Relaxed crystal structures

SiO2 (P42/mnm), relaxed in r2SCAN:
{"group": "P4_2/mnm", "cell": {"a": 4.186, "c": 2.67}, "sites": [["Si", "2a", 0, 0, 0], ["O", "4f", 0.3062, 0.3062, 0]]}

K2SiO3 (Cmcm), no spin, relaxed in r2SCAN:
{"group": "Cmcm", "cell": {"a": 11.571, "b": 6.392, "c": 5.352}, "sites": [["K", "8g", 0.1556, 0.3045, 0.25], ["Si", "4c", 0, 0.8422, 0.25], ["O", "4a", 0, 0, 0], ["O", "8g", 0.1189, 0.7141, 0.25]]}

SiO2 (Pa-3), relaxed in r2SCAN:
{"group": "Pa-3", "cell": {"a": 4.444}, "sites": [["Si", "4a", 0, 0, 0], ["O", "8c", 0.3443, 0.3443, 0.3443]]}

SiO2 (Pa-3), relaxed in PBE0:
{"group": "Pa-3", "cell": {"a": 4.43}, "sites": [["Si", "4a", 0, 0, 0], ["O", "8c", 0.3443, 0.3443, 0.3443]]}

SiO2 (Pbcn), relaxed in r2SCAN:
{"group": "Pbcn", "cell": {"a": 4.072, "b": 5.031, "c": 4.484}, "sites": [["Si", "4c", 0, 0.1521, 0.25], ["O", "8d", 0.2688, 0.3821, 0.0803]]}

Rb2Si3O7 (P63/mmc), relaxed in r2SCAN:
{"group": "P6_3/mmc", "cell": {"a": 5.282, "c": 12.67}, "sites": [["Rb", "4f", "1/3", "2/3", 0.1319], ["Si", "2a", 0, 0, 0], ["Si", "4f", "1/3", "2/3", 0.6187], ["O", "12k", 0.1636, 0.3272, 0.5811], ["O", "2d", "1/3", "2/3", 0.75]]}

Rb2Si3O7 (R-3m), relaxed in r2SCAN:
{"group": "R-3m", "cell": {"a": 5.243, "c": 18.403}, "sites": [["Rb", "6c", 0, 0, 0.2049], ["Si", "3a", 0, 0, 0], ["Si", "6c", 0, 0, 0.4096], ["O", "3b", 0, 0, 0.5], ["O", "18h", 0.1605, 0.321, 0.0566]]}

SiO2 (I41/amd), relaxed in r2SCAN:
{"group": "I4_1/amd", "origin": 1, "cell": {"a": 3.491, "c": 8.409}, "sites": [["Si", "4a", 0, 0, 0], ["O", "8e", 0, 0, 0.2089]]}
